Relaxed crystal structures

NaNbO2 (P63/mmc), relaxed in HSE06:
{"group": "P6_3/mmc", "cell": {"a": 2.944, "c": 11.527}, "sites": [["Na", "2a", 0, 0, 0], ["Nb", "2d", "2/3", "1/3", 0.25], ["O", "4f", "1/3", "2/3", 0.138]]}

MgNb2O4 (Pnnm), relaxed in HSE06:
{"group": "Pnnm", "cell": {"a": 5.01, "b": 10.588, "c": 2.912}, "sites": [["Mg", "2a", 0, 0, 0], ["Nb", "4g", 0.6454, 0.2429, 0], ["O", "4g", 0.297, 0.1337, 0], ["O", "4g", 0.3328, 0.3791, 0]]}

LaNb3O6 (P6322), relaxed in HSE06:
{"group": "P6_322", "cell": {"a": 5.042, "c": 12.218}, "sites": [["La", "2c", "1/3", "2/3", 0.25], ["Nb", "6g", 0.3319, 0, 0], ["O", "12i", 0.6637, -0.0024, 0.1057]]}

HfNb4O8 (P63/mmc), relaxed in HSE06:
{"group": "P6_3/mmc", "cell": {"a": 5.8, "c": 10.717}, "sites": [["Hf", "2a", 0, 0, 0], ["Nb", "2c", "1/3", "2/3", 0.25], ["Nb", "6h", 0.8298, 0.6596, 0.25], ["O", "12k", 0.1614, 0.3228, 0.1267], ["O", "4f", "2/3", "1/3", 0.1353]]}

HfNb4O8 (Cmce), relaxed in HSE06:
{"group": "Cmce", "cell": {"a": 5.834, "b": 10.034, "c": 10.797}, "sites": [["Hf", "4a", 0, 0, 0], ["Nb", "8f", 0, 0.8373, 0.2592], ["Nb", "8e", 0.25, 0.0911, 0.25], ["O", "8f", 0, 0.1637, 0.1227], ["O", "8f", 0, 0.6757, 0.1425], ["O", "16g", 0.2367, 0.9241, 0.1284]]}

ScNb3O6 (R-3c), relaxed in HSE06:
{"group": "R-3c", "cell": {"a": 5.018, "c": 32.351}, "sites": [["Sc", "6b", 0, 0, 0], ["Nb", "18e", 0.331, 0, 0.25], ["O", "36f", 0.3206, -0.0014, 0.0432]]}

ScNb3O6 (R-3), relaxed in HSE06:
{"group": "R-3", "cell": {"a": 8.162, "c": 14.11}, "sites": [["Sc", "6c", 0, 0, 0.2793], ["Nb", "18f", 0.2185, 0.1945, 0.0785], ["O", "18f", 0.4103, 0.1676, -0.0039], ["O", "18f", 0.0232, 0.2045, 0.1727]]}

ScNb3O6 (P-62m), relaxed in HSE06:
{"group": "P-62m", "cell": {"a": 5.006, "c": 5.462}, "sites": [["Sc", "1a", 0, 0, 0], ["Nb", "3g", 0.6619, 0, 0.5], ["O", "6i", 0.3185, 0, 0.2622]]}

ScNb3O6 (R32), relaxed in HSE06:
{"group": "R32", "cell": {"a": 5.007, "c": 16.405}, "sites": [["Sc", "3a", 0, 0, 0], ["Nb", "9e", 0.6689, 0, 0.5], ["O", "18f", 0.3197, 0.0014, 0.0874]]}

ScNb3O6 (P63/mcm), relaxed in HSE06:
{"group": "P6_3/mcm", "cell": {"a": 5.018, "c": 10.769}, "sites": [["Sc", "2b", 0, 0, 0], ["Nb", "6g", 0.6617, 0, 0.25], ["O", "12k", 0.3208, 0, 0.1296]]}
